Relaxed point defects in CsDyMo2O8 (P2/c)

Each is one defect in a periodic cell, named by the atoms that it adds and removes. Nearby atoms may have rearranged, and its site needn't be the most stable one. Unless it was free, the lattice is the bulk crystal's, which may come from another functional.

Nb in place of one Mo atom (Cs8Dy8Mo15NbO64, charge -1), loosely relaxed in r2SCAN:
96
Lattice="9.3043 0 7.8779 0.3568 10.0602 -7.9675 -0.3568 10.0602 7.9675" pbc="T T T"
Cs 0.311 10.458 -5.944
O 1.56 8.062 -4.225
O 1.487 13.22 -4.205
O 3.163 11.376 -2.578
Cs 0.112 4.722 -1.984
Cs 0.16 9.786 -2.018
Dy 4.865 10.077 -2.044
Cs 0.094 14.734 -2.015
O 3.138 13.833 -1.58
O 3.111 8.696 -1.495
O 6.663 11.361 -1.374
O 1.374 12.019 -0.292
Mo 2.975 12.65 -0.254
O 1.383 17.015 -0.261
O 1.371 1.974 -0.165
O 1.378 6.954 -0.177
O 4.196 6.275 -0.06
Mo 2.959 7.629 -0.089
O 4.214 11.299 -0.056
O 5.497 13.832 -0.052
Mo 6.692 7.442 0.037
O 5.454 8.796 0.002
Mo 6.705 12.453 0.022
O 3.024 13.698 1.179
O 3.006 3.748 1.332
O 2.985 8.745 1.298
O 6.562 6.348 1.43
O 6.539 11.373 1.426
Dy 4.739 10.064 1.943
Dy 4.728 15.058 1.91
Dy 4.779 5.014 2.006
Cs -0.074 5.274 2.008
O 2.935 1.288 2.395
O 2.974 6.364 2.472
O 2.915 11.342 2.474
O 2.921 16.333 2.456
O 6.572 3.699 2.607
O 6.51 8.765 2.618
O 6.478 13.765 2.616
O 1.207 8.12 3.77
Mo 2.769 12.451 3.847
O 1.189 13.136 3.752
Mo 2.781 17.448 3.836
Nb 2.792 2.461 3.874
O 4.173 3.858 3.923
Mo 2.797 7.466 3.853
O 4.025 8.833 3.916
O 3.998 13.82 3.902
O 3.992 18.827 3.91
O 5.274 1.264 3.972
Mo 6.512 2.626 4.028
O 5.331 6.339 3.97
Mo 6.557 7.699 4.036
O 5.253 11.328 3.963
Mo 6.488 12.689 4.03
O 5.251 16.331 3.958
Mo 6.483 17.703 4.015
O 8.138 7.025 4.124
O 8.059 12.003 4.132
O 2.787 16.369 5.248
O 2.852 6.394 5.264
O 2.787 11.375 5.254
O 6.45 3.728 5.427
O 6.386 8.808 5.412
O 6.339 13.8 5.41
O 6.332 18.804 5.399
Dy 4.611 5.032 5.879
Dy 4.552 10.079 5.937
Dy 4.541 15.088 5.949
O 2.75 8.773 6.445
O 2.775 13.747 6.523
O 6.336 6.391 6.591
O 6.292 11.41 6.595
O 6.285 16.413 6.6
Mo 2.607 7.628 7.802
O 3.84 6.27 7.88
O 5.091 8.798 7.929
O 3.842 11.312 7.888
Mo 2.606 12.673 7.93
Mo 6.337 7.452 8.015
Mo 6.337 12.46 8.028
O 5.124 13.837 7.982
O 7.94 3.041 8.085
O 7.911 8.139 8.119
O 7.932 13.103 8.113
O 7.917 18.174 8.074
O 2.631 8.669 9.236
O 6.167 6.327 9.383
O 6.167 11.34 9.393
Cs 9.2 15.407 9.846
Dy 4.319 10.071 9.924
Cs 9.208 10.371 9.859
O 6.093 8.721 10.574
O 7.712 6.98 12.071
O 7.711 11.953 12.08
Cs 9.012 9.74 13.868

Nb in place of one Mo atom (Cs8Dy8Mo15NbO64, charge +1), loosely relaxed in r2SCAN:
96
Lattice="9.3043 0 7.8779 0.3568 10.0602 -7.9675 -0.3568 10.0602 7.9675" pbc="T T T"
O 3.052 11.058 -4.861
O 1.624 8.082 -4.206
O 2.972 11.044 -3.378
Dy 4.945 10.038 -2.133
Cs 0.114 4.795 -1.992
O 3.286 13.402 -1.942
O 3.15 8.764 -1.551
O 6.651 11.379 -1.42
O 1.397 11.972 -0.42
Mo 2.969 12.631 -0.311
O 1.41 7.016 -0.25
Mo 2.993 7.673 -0.151
O 4.119 11.245 -0.178
O 1.399 17.06 -0.182
O 4.214 6.296 -0.067
O 5.429 13.814 -0.096
O 1.381 1.902 -0.007
Mo 6.699 7.459 -0.026
O 5.462 8.815 -0.044
Mo 6.702 12.478 -0.027
O 2.94 13.837 0.975
O 2.993 8.752 1.259
O 6.599 6.409 1.405
O 6.481 11.396 1.36
O 3.118 3.334 1.707
Dy 4.729 10.06 1.937
Dy 4.716 15.06 1.893
Dy 4.862 5.073 1.977
Cs 9.449 10.232 1.965
Cs -0.071 10.37 1.977
O 2.951 11.438 2.415
O 3.008 6.326 2.454
O 2.929 16.34 2.457
O 6.625 3.722 2.606
O 6.522 8.837 2.608
O 6.428 13.752 2.604
O 1.145 3.64 3.791
Mo 2.811 7.421 3.843
O 1.21 8.04 3.759
O 1.171 13.115 3.77
Mo 2.824 17.441 3.848
Nb 2.741 2.889 3.864
O 4.263 4.045 3.92
O 4 8.829 3.905
Mo 2.758 12.464 3.857
O 3.924 13.862 3.91
O 4.11 18.78 3.919
O 5.262 1.327 3.962
Mo 6.556 2.653 4.029
O 5.398 6.383 3.963
Mo 6.587 7.764 4.022
O 5.248 11.333 3.964
Mo 6.492 12.683 4.021
O 5.251 16.308 3.96
Mo 6.468 17.68 4.026
O 8.19 7.147 4.114
O 8.072 12.016 4.11
O 2.887 6.351 5.258
O 2.815 11.443 5.315
O 2.799 16.371 5.266
O 6.491 3.751 5.431
O 6.38 8.847 5.413
O 6.308 13.779 5.409
O 6.358 18.788 5.426
Dy 4.684 5.091 5.904
Cs 9.391 9.669 5.877
Dy 4.544 10.064 5.939
Cs -0.243 9.769 5.967
Cs 9.258 14.909 5.952
Dy 4.53 15.071 5.974
O 2.755 8.767 6.481
O 6.369 6.43 6.61
O 6.286 16.381 6.571
O 6.228 11.419 6.651
O 2.696 13.837 6.739
O 3.849 6.291 7.878
Mo 2.623 7.663 7.867
O 5.104 8.824 7.97
O 3.759 11.242 8.009
Mo 2.596 12.625 8.022
O 5.074 13.813 8.026
O 7.925 18.184 7.986
O 7.925 3.074 8.063
Mo 6.338 7.47 8.051
Mo 6.336 12.466 8.071
O 7.932 13.103 8.117
O 7.917 8.133 8.186
O 2.668 8.725 9.298
O 6.142 6.32 9.397
O 6.17 11.342 9.434
Cs 9.132 5.491 9.81
Cs 9.208 15.392 9.883
Dy 4.399 10.022 10.012
O 6.129 8.709 10.579
O 7.685 6.945 12.079
O 7.733 11.954 12.081

Nb in place of one Mo atom (Cs8Dy8Mo15NbO64, charge +3), loosely relaxed in r2SCAN:
96
Lattice="9.3043 0 7.8779 0.3568 10.0602 -7.9675 -0.3568 10.0602 7.9675" pbc="T T T"
O 1.594 8.196 -4.421
O 3.061 11.166 -2.57
Cs 0.144 9.637 -1.985
Cs 0.095 4.936 -1.936
Dy 4.733 9.789 -1.893
O 3.249 13.633 -1.874
O 6.133 11.563 -1.787
O 2.973 8.555 -1.198
O 1.246 12.1 -0.366
Mo 6.644 12.478 -0.287
Mo 2.878 12.593 -0.325
O 5.531 13.905 -0.08
O 1.402 17.105 -0.09
O 4.205 6.199 -0.047
Mo 6.704 7.436 0.049
O 3.939 11.193 0.029
O 1.361 6.805 0.128
O 5.424 8.76 0.059
Mo 2.919 7.498 0.215
O 2.975 13.724 0.999
O 6.451 11.367 1.057
O 3.083 3.198 1.44
O 6.618 6.315 1.432
O 3.025 8.687 1.586
Cs 9.342 10.382 1.879
Dy 4.764 15.033 1.878
Dy 4.88 5.018 1.976
Dy 4.744 10.099 2.018
Cs -0.088 10.4 2.026
Cs -0.057 15.298 2.069
O 3.003 16.41 2.236
O 2.25 2.307 2.295
O 3.048 6.261 2.349
O 6.55 8.826 2.554
O 6.605 3.653 2.675
O 2.894 11.393 2.702
O 6.437 13.68 2.697
O 1.482 3.076 3.254
O 4.782 1.525 3.639
Mo 2.798 17.566 3.616
Mo 2.847 7.475 3.707
O 1.239 8.061 3.697
O 3.844 13.921 3.849
O 5.436 6.368 3.934
Mo 6.662 7.723 3.948
O 5.299 16.351 3.949
O 4.328 3.99 4.03
O 8.255 7.089 3.998
O 4.049 8.85 4.002
O 5.358 11.308 3.965
Mo 2.75 12.507 4.037
O 1.12 13.023 4.003
O 4.05 18.891 3.962
Mo 6.381 2.662 4.115
Mo 6.528 17.7 4.119
Mo 6.541 12.697 4.159
Nb 3.121 2.533 4.308
O 8.182 12.176 4.255
O 2.763 16.501 5.021
O 2.916 6.42 5.115
O 6.517 8.777 5.368
O 6.556 3.829 5.451
O 6.188 13.833 5.491
O 6.315 18.833 5.478
O 3.037 11.558 5.615
Dy 4.711 5.23 5.918
Dy 4.473 15.232 5.889
Cs -0.205 9.613 5.959
Dy 4.693 9.938 5.969
Cs 9.298 14.933 6.025
O 6.353 11.413 6.526
O 2.669 13.924 6.5
O 6.486 6.407 6.623
O 2.828 8.73 6.645
O 6.264 16.436 6.589
Mo 2.764 12.46 7.511
O 7.95 2.828 7.722
O 1.196 11.86 7.71
O 3.874 6.284 7.84
Mo 2.643 7.644 8.017
O 5.271 8.783 7.987
O 3.962 11.145 7.954
Mo 6.286 12.458 7.965
O 4.847 13.668 8.018
O 7.917 18.175 8.04
Mo 6.483 7.41 8.085
O 7.761 13.316 8.051
O 8.071 8.031 8.251
O 6.299 11.331 9.327
O 6.212 6.263 9.414
O 2.751 8.799 9.427
Dy 4.589 9.96 9.921
Cs 9.038 5.326 9.989
O 6.233 8.692 10.642
O 7.393 11.712 12.125
O 7.746 6.98 12.233

Nb in place of one Mo atom (Cs8Dy8Mo15NbO64, atomic moments summing to 0.8 μB), loosely relaxed in r2SCAN:
96
Lattice="9.3043 0 7.8779 0.3568 10.0602 -7.9675 -0.3568 10.0602 7.9675" pbc="T T T"
O 1.584 8.061 -4.223
O 1.475 13.477 -4.206
O 3.067 11.241 -2.866
Dy 4.892 10.053 -2.091
Cs 0.103 4.763 -1.982
Cs 0.138 9.718 -2.014
O 3.223 13.599 -1.789
O 3.129 8.71 -1.503
O 6.641 11.367 -1.388
O 1.376 12.014 -0.355
Mo 2.962 12.659 -0.266
O 1.394 6.966 -0.199
O 1.392 17.015 -0.233
O 1.371 1.955 -0.1
O 4.208 6.272 -0.055
Mo 2.976 7.635 -0.103
O 4.132 11.273 -0.136
O 5.463 13.821 -0.067
Mo 6.699 7.457 0.014
O 5.455 8.806 -0.014
Mo 6.703 12.463 0.004
O 2.975 13.79 1.089
O 2.987 8.735 1.297
O 6.586 6.376 1.419
O 6.49 11.381 1.395
O 3.08 3.506 1.54
Dy 4.727 10.054 1.948
Dy 4.734 15.063 1.907
Dy 4.831 5.029 1.991
Cs 9.539 10.35 1.952
Cs -0.087 10.37 1.978
O 2.995 6.326 2.461
O 2.932 11.397 2.451
O 2.928 16.324 2.459
O 6.61 3.697 2.593
O 6.512 8.798 2.614
O 6.46 13.752 2.613
O 2.83 1.163 2.654
Mo 2.807 7.43 3.842
O 1.21 8.061 3.758
O 1.186 13.139 3.769
Mo 2.798 17.439 3.837
Nb 2.747 2.691 3.857
O 4.239 3.926 3.916
O 4.013 8.824 3.913
Mo 2.766 12.466 3.86
O 3.969 13.843 3.907
O 4.039 18.803 3.916
O 5.304 1.275 3.967
Mo 6.548 2.63 4.023
O 5.369 6.352 3.965
Mo 6.571 7.727 4.03
O 5.249 11.326 3.967
Mo 6.491 12.68 4.029
O 5.256 16.319 3.962
Mo 6.478 17.695 4.023
O 8.166 7.088 4.121
O 8.064 11.999 4.128
O 2.874 6.363 5.257
O 2.805 11.424 5.299
O 2.796 16.371 5.256
O 6.481 3.731 5.426
O 6.381 8.822 5.414
O 6.33 13.789 5.408
O 6.341 18.801 5.41
Dy 4.655 5.048 5.886
Dy 4.543 10.062 5.938
Cs 9.321 14.827 5.896
Dy 4.547 15.089 5.958
O 2.747 8.762 6.458
O 6.359 6.402 6.602
O 6.246 11.415 6.622
O 2.737 13.82 6.623
O 6.292 16.409 6.589
Mo 2.615 7.627 7.822
O 3.846 6.263 7.867
O 5.095 8.803 7.942
Mo 6.34 7.459 8.029
O 3.773 11.267 7.955
Mo 6.339 12.46 8.049
Mo 2.6 12.657 7.952
O 5.101 13.82 7.996
O 7.921 18.193 8.04
O 7.937 3.044 8.081
O 7.939 13.089 8.114
O 7.915 8.14 8.151
O 2.652 8.666 9.26
O 6.158 6.324 9.39
O 6.157 11.332 9.405
Cs 9.156 5.4 9.851
Cs 9.2 15.399 9.865
Dy 4.344 10.041 9.97
O 6.104 8.711 10.575
O 7.704 6.973 12.079
O 7.74 11.953 12.079
Cs 9.034 9.746 13.853

Nb in place of one Mo atom (Cs8Dy8Mo15NbO64, charge +2, atomic moments summing to 0.8 μB), loosely relaxed in r2SCAN:
96
Lattice="9.3043 0 7.8779 0.3568 10.0602 -7.9675 -0.3568 10.0602 7.9675" pbc="T T T"
O 1.54 12.451 -4.877
O 1.646 8.096 -4.231
O 1.457 13.473 -4.019
O 3.152 11.191 -2.864
Cs 0.159 4.845 -2.004
Cs 0.111 9.648 -2.001
Dy 4.847 9.903 -2.032
O 3.295 13.605 -1.929
O 3.07 8.632 -1.437
O 1.373 12.055 -0.465
Mo 2.964 12.652 -0.355
Mo 6.682 12.475 -0.187
O 1.398 6.887 -0.085
O 4.079 11.256 -0.12
O 5.471 13.855 -0.094
O 1.414 17.153 -0.091
O 4.227 6.236 -0.045
Mo 6.683 7.413 -0.029
Mo 2.965 7.574 -0.015
O 5.446 8.781 -0.047
O 1.489 1.773 0.11
O 2.956 13.791 0.979
O 6.509 11.353 1.158
O 6.614 6.355 1.399
O 3.019 8.687 1.38
O 3.281 3.118 1.833
Dy 4.734 10.083 1.93
Cs 9.354 10.061 1.866
Dy 4.735 15.039 1.897
Dy 4.893 5.022 1.98
Cs -0.043 10.405 1.985
Cs -0.064 15.354 2.047
O 3.012 6.227 2.413
O 2.976 16.407 2.369
O 6.517 8.817 2.528
O 2.931 11.411 2.465
O 6.433 13.691 2.615
O 6.688 3.72 2.66
O 4.93 1.517 3.706
O 1.234 8.022 3.712
Mo 2.835 7.408 3.762
O 1.125 13.041 3.834
Mo 2.846 17.456 3.807
O 5.415 6.369 3.937
Mo 6.611 7.749 3.949
O 4.03 8.809 3.907
O 5.304 11.306 3.919
Mo 2.74 12.444 3.89
O 3.891 13.859 3.917
O 5.26 16.316 3.947
O 4.097 18.826 3.921
O 4.39 4 4.019
O 8.215 7.136 4.023
Mo 6.51 17.651 4.041
Nb 3.068 2.625 4.095
Mo 6.457 2.694 4.075
O 8.126 12.039 4.117
Mo 6.528 12.668 4.056
O 2.907 6.377 5.196
O 2.805 16.345 5.189
O 6.436 8.822 5.346
O 2.873 11.436 5.348
O 6.3 13.788 5.424
O 6.371 18.783 5.407
O 6.573 3.824 5.452
Dy 4.725 5.189 5.936
Cs -0.189 9.786 5.94
Dy 4.6 10.026 5.9
Dy 4.496 15.038 5.975
Cs 9.28 15.047 6.06
O 6.06 1.422 6.298
O 2.805 8.757 6.536
O 6.454 6.444 6.629
O 6.303 11.4 6.551
O 6.236 16.367 6.551
O 2.68 13.811 6.852
O 7.948 2.967 7.865
O 3.871 6.322 7.887
Mo 2.654 7.711 7.948
O 7.916 18.114 7.922
O 5.205 8.814 7.961
O 3.876 11.201 7.956
Mo 6.397 12.459 7.974
O 7.963 13.155 8.033
O 5.104 13.776 8.027
Mo 6.423 7.445 8.091
Mo 2.685 12.544 8.087
O 8.009 8.078 8.244
O 2.731 8.855 9.334
O 6.288 11.343 9.345
O 6.184 6.269 9.41
Cs 9.069 5.355 9.827
Dy 4.586 9.972 9.921
O 6.209 8.664 10.567
O 7.716 6.9 12.114
O 7.504 11.786 12.089
